Relaxed structures: C2221 BaNb2O6(021) on Fd-3m Si(100)

1 cell of BaNb2O6(021) on 6 of Si(100), with [100] along [011]; the film is strained by −0.9% and −3.8% in the plane and +2.3% along its normal. The learned potential PET-MAD placed the film on the substrate, for up to three pairs of terminations. DFT then relaxed up to 6 Å on each side of the interface, with the rest of the substrate held and the rest of the film rigid, and the same atoms of each slab alone.

The strained slab of C2221 BaNb2O6(021) alone (16 Ba, 32 Nb and 96 O atoms), relaxed in r2SCAN+rVV10:
144
Lattice="-7.6806 0 0 -3.8403 -11.5209 0 0 0 35.84" pbc="T T F"
O -9.769 -10.182 6.96
O -5.868 -4.333 7.208
O -1.699 -4.633 7.316
Ba -7.534 -6.422 7.399
Ba -7.506 -0.664 7.968
O -7.43 -9.189 8.175
Nb -9.352 -9.494 8.531
O -3.945 -9.707 8.728
O -9.646 -7.557 8.661
O -5.467 -7.4 8.865
Nb -5.681 -3.895 8.922
O -3.766 -3.554 8.927
Nb -1.91 -4.012 8.976
Nb -5.729 -9.404 9.142
O -7.555 -4.398 9.26
O -6.045 -11.268 9.465
O -9.238 -11.187 9.488
O -6.121 -2.151 9.521
O -1.371 -2.24 9.544
O -7.556 -6.775 10.357
O -2.165 -5.138 10.504
Nb -9.378 -7.154 10.612
O -5.326 -4.979 10.61
Nb -5.487 -6.874 10.715
O -9.303 -8.998 10.825
O -5.846 -8.969 10.939
O -7.598 -0.375 10.933
O -3.735 -1.47 10.999
Nb -5.477 -0.9 10.968
Nb -1.7 -0.921 10.961
O -3.72 -7.264 11.127
Ba -7.608 -4.357 12.063
O -9.251 -11.251 12.53
O -5.921 -11.277 12.525
O -5.943 -2.208 12.512
O -1.55 -2.25 12.497
Ba -3.709 -9.591 12.605
O -9.093 -6.871 12.571
O -6.125 -6.878 12.574
Ba -3.727 -3.923 12.582
Ba -7.587 -9.359 13.108
O -3.738 -6.376 13.956
O -3.743 -1.578 14.08
Nb -1.961 -1.078 14.077
Nb -5.821 -1.013 14.108
O -7.599 -0.526 14.079
O -5.944 -4.649 14.162
O -1.567 -4.625 14.176
Nb -5.518 -6.614 14.401
Nb -9.384 -6.612 14.462
O -9.836 -8.509 14.739
O -5.354 -8.526 14.748
O -7.589 -6.881 14.816
O -9.005 -11.08 15.226
O -6.17 -11.082 15.228
O -3.749 -3.762 15.641
O -5.995 -2.128 15.719
O -1.513 -2.115 15.708
Nb -5.544 -4.026 15.995
Nb -1.682 -4.027 16.06
Nb -9.66 -9.626 16.347
O -5.408 -6.015 16.283
O -2.097 -5.993 16.299
O -3.757 -10.119 16.376
Nb -5.799 -9.566 16.379
O -7.583 -9.067 16.376
O -7.58 -4.26 16.503
Ba -3.747 -1.28 17.35
O -9.769 -8.334 17.858
O -5.404 -8.327 17.885
Ba -7.588 -6.676 17.893
O -5.236 -3.815 17.919
O -2.277 -3.815 17.922
Ba -7.589 -0.958 17.945
O -9.244 -10.827 17.951
O -5.93 -10.818 17.981
Ba -3.746 -6.35 18.49
O -7.578 -3.367 19.338
O -3.743 -10.09 19.462
Nb -9.642 -9.59 19.46
Nb -5.821 -9.525 19.49
O -7.598 -9.038 19.461
O -2.103 -1.64 19.544
O -5.407 -1.616 19.558
Nb -5.544 -3.603 19.844
Nb -1.678 -3.605 19.783
O -9.194 -5.517 20.13
O -5.995 -5.5 20.121
O -3.749 -3.872 20.198
O -10.01 -8.073 20.61
O -5.165 -8.071 20.608
O -7.589 -0.753 21.023
O -9.194 -10.627 21.09
O -5.995 -10.64 21.101
Nb -5.522 -1.018 21.442
Nb -1.704 -1.017 21.377
Nb -5.82 -6.617 21.729
O -5.937 -2.984 21.681
O -1.568 -3.006 21.665
O -7.597 -7.11 21.758
Nb -9.64 -6.557 21.761
O -3.742 -6.058 21.758
O -3.74 -1.251 21.885
Ba -3.747 -9.792 22.732
Ba -7.644 -9.561 23.234
Ba -3.767 -3.72 23.247
O -9.782 -7.893 23.321
O -5.424 -7.882 23.312
O -5.946 -5.4 23.321
O -1.394 -0.808 23.276
O -6.118 -0.722 23.252
O -9.233 -5.425 23.357
Ba -7.572 -3.295 23.768
O -3.794 -0.39 24.708
O -3.755 -6.149 24.841
O -5.5 -10.216 24.883
O -7.574 -7.235 24.897
Nb -9.691 -6.728 24.898
Nb -5.78 -6.716 24.866
O -9.705 -10.164 25.039
Nb -2.035 -0.796 25.119
O -2.18 -2.683 25.229
Nb -5.822 -0.497 25.216
O -5.354 -2.505 25.315
O -7.632 -0.87 25.466
O -9.796 -7.976 26.343
O -6.124 -5.397 26.309
O -5.287 -7.902 26.352
O -9.071 -5.506 26.389
O -7.638 -3.239 26.57
Nb -5.61 -9.771 26.673
O -3.733 -4.053 26.907
Nb -1.803 -3.744 26.938
Nb -5.583 -3.631 26.858
O -2.03 -0.247 26.968
O -7.388 -9.467 27.086
O -5.545 -0.092 27.172
Nb -9.675 -9.683 27.289
O -3.913 -9.969 27.661
Ba -7.656 -7.008 27.863
Ba -7.638 -1.23 28.438
O -5.818 -3.02 28.519
O -1.644 -3.268 28.645
O -9.228 -8.979 28.852
